Relaxed structures: TiN(001) on HfO2(210) (polar orthorhombic hafnia structure)

The metal film is strained to fit the substrate, and the learned potential PET-MAD placed it. DFT then relaxed the substrate's upper half and the film's two nearest planes, with the rest of the film rigid.

The substrate's slab alone (32 Hf and 64 O atoms), relaxed in r2SCAN+rVV10:
96
Lattice="0 10.0897 0 -11.3171 0 0 0 0 28.1512" pbc="T T F"
O -1.118 0.884 5.507
O -6.917 1.157 5.5
O -1.118 5.929 5.507
O -6.917 6.202 5.5
Hf -5.376 0.134 6.146
Hf -5.376 5.179 6.146
O -3.789 1.349 6.277
Hf -11.105 2.067 6.303
O -3.789 6.394 6.277
Hf -11.105 7.112 6.303
O -9.489 0.938 6.467
O -3.675 3.916 6.505
O -9.489 5.983 6.467
O -3.675 8.96 6.505
O -9.479 3.449 6.583
O -9.479 8.494 6.583
Hf -7.842 2.287 6.874
O -6.132 3.438 6.861
Hf -7.842 7.332 6.874
O -6.132 8.482 6.861
Hf -2.191 0.112 7.007
Hf -2.191 5.156 7.007
O -0.951 3.43 7.223
O -0.951 8.475 7.223
Hf -4.301 2.605 7.928
Hf -4.301 7.65 7.928
O -5.636 0.897 7.959
O -0.269 0.979 8.012
O -5.636 5.942 7.959
O -0.269 6.024 8.012
Hf -9.731 4.888 8.193
Hf -9.731 9.933 8.193
O -8.145 1.214 8.583
O -8.145 6.259 8.583
O -2.804 1.268 8.686
O -2.804 6.312 8.686
O -8.065 3.75 8.79
O -8.065 8.795 8.79
O -2.764 3.77 8.994
O -2.764 8.815 8.994
Hf -1.077 2.526 9.221
Hf -1.077 7.571 9.221
O -10.512 3.243 9.258
O -10.512 8.287 9.258
Hf -6.578 0.004 9.523
O -5.469 3.215 9.529
Hf -6.578 5.049 9.523
O -5.469 8.26 9.529
O -9.978 0.719 10.227
O -9.978 5.764 10.227
Hf -8.824 2.461 10.269
Hf -8.824 7.506 10.269
Hf -2.938 0.076 10.544
O -4.855 0.732 10.539
Hf -2.938 5.121 10.543
O -4.855 5.777 10.539
O -1.276 1.29 10.828
O -1.276 6.334 10.828
O -7.314 1.208 11.026
O -7.314 6.253 11.026
O -1.254 3.833 11.115
O -1.254 8.877 11.115
O -7.239 3.716 11.227
O -7.239 8.761 11.227
Hf -5.631 2.382 11.606
Hf -5.631 7.427 11.606
O -9.746 3.425 11.828
O -3.779 3.546 11.771
O -9.746 8.47 11.828
O -3.779 8.591 11.771
Hf -11.071 0.096 11.896
Hf -11.071 5.141 11.896
O -3.114 0.966 12.556
O -3.114 6.011 12.556
Hf -1.872 2.673 12.795
Hf -1.872 7.718 12.795
O -9.25 0.923 12.906
Hf -7.524 4.81 12.918
O -9.25 5.967 12.906
Hf -7.524 9.855 12.918
O -5.9 0.946 13.217
O -5.9 5.99 13.217
O -0.392 1.417 13.306
O -5.874 3.48 13.33
O -0.392 6.462 13.306
O -5.874 8.525 13.33
O -0.257 3.894 13.53
Hf -4.266 4.628 13.467
O -0.257 8.939 13.53
Hf -4.266 9.673 13.467
Hf -9.996 2.667 13.642
Hf -9.996 7.711 13.642
O -2.933 3.461 14.286
O -8.461 3.691 14.293
O -2.933 8.506 14.286
O -8.461 8.736 14.293

The strained film alone (52 N and 52 Ti atoms), relaxed in r2SCAN+rVV10:
104
Lattice="0 10.0897 0 -11.3171 0 0 0 0 28.1512" pbc="T T F"
N -7.099 0.052 16.47
N -2.747 0.828 16.47
N -9.711 1.604 16.47
N -5.358 2.38 16.47
N -1.006 3.157 16.47
N -7.97 3.933 16.47
N -3.617 4.709 16.47
N -10.582 5.485 16.47
N -6.229 6.261 16.47
N -1.876 7.037 16.47
N -8.841 7.813 16.47
N -4.488 8.589 16.47
N -0.135 9.366 16.47
Ti -4.923 0.44 16.636
Ti -0.57 1.216 16.636
Ti -7.534 1.993 16.636
Ti -3.182 2.769 16.636
Ti -10.146 3.545 16.636
Ti -5.793 4.321 16.636
Ti -1.441 5.097 16.636
Ti -8.405 5.873 16.636
Ti -4.052 6.649 16.636
Ti -11.016 7.426 16.636
Ti -6.664 8.202 16.636
Ti -2.311 8.978 16.636
Ti -9.275 9.754 16.636
N -4.922 0.44 18.64
N -0.569 1.216 18.64
N -7.534 1.993 18.64
N -3.181 2.769 18.64
N -10.145 3.545 18.64
N -5.793 4.321 18.64
N -1.44 5.097 18.64
N -8.404 5.873 18.64
N -4.052 6.649 18.64
N -11.016 7.426 18.64
N -6.663 8.202 18.64
N -2.31 8.978 18.64
N -9.275 9.754 18.64
Ti -7.099 0.052 18.651
Ti -2.746 0.828 18.651
Ti -9.71 1.605 18.651
Ti -5.357 2.381 18.651
Ti -1.005 3.157 18.651
Ti -7.969 3.933 18.651
Ti -3.616 4.709 18.651
Ti -10.581 5.485 18.651
Ti -6.228 6.261 18.651
Ti -1.875 7.038 18.651
Ti -8.84 7.814 18.651
Ti -4.487 8.59 18.651
Ti -0.134 9.366 18.651
N -7.1 0.052 20.778
Ti -4.924 0.44 20.778
N -2.747 0.828 20.778
Ti -0.571 1.216 20.778
N -9.712 1.604 20.778
Ti -7.535 1.992 20.778
N -5.359 2.38 20.778
Ti -3.183 2.769 20.778
N -1.006 3.157 20.778
Ti -10.147 3.545 20.778
N -7.971 3.933 20.778
Ti -5.794 4.321 20.778
N -3.618 4.709 20.778
Ti -1.442 5.097 20.778
N -10.582 5.485 20.778
Ti -8.406 5.873 20.778
N -6.23 6.261 20.778
Ti -4.053 6.649 20.778
N -1.877 7.037 20.778
Ti -11.017 7.425 20.778
N -8.841 7.813 20.778
Ti -6.665 8.202 20.778
N -4.488 8.59 20.778
Ti -2.312 8.978 20.778
N -0.136 9.366 20.778
Ti -9.276 9.754 20.778
Ti -7.1 0.052 22.891
N -4.924 0.44 22.891
Ti -2.747 0.828 22.891
N -0.571 1.216 22.891
Ti -9.712 1.604 22.891
N -7.535 1.992 22.891
Ti -5.359 2.38 22.891
N -3.183 2.769 22.891
Ti -1.006 3.157 22.891
N -10.147 3.545 22.891
Ti -7.971 3.933 22.891
N -5.794 4.321 22.891
Ti -3.618 4.709 22.891
N -1.442 5.097 22.891
Ti -10.582 5.485 22.891
N -8.406 5.873 22.891
Ti -6.23 6.261 22.891
N -4.053 6.649 22.891
Ti -1.877 7.037 22.891
N -11.017 7.425 22.891
Ti -8.841 7.813 22.891
N -6.665 8.202 22.891
Ti -4.488 8.59 22.891
N -2.312 8.978 22.891
Ti -0.136 9.366 22.891
N -9.276 9.754 22.891
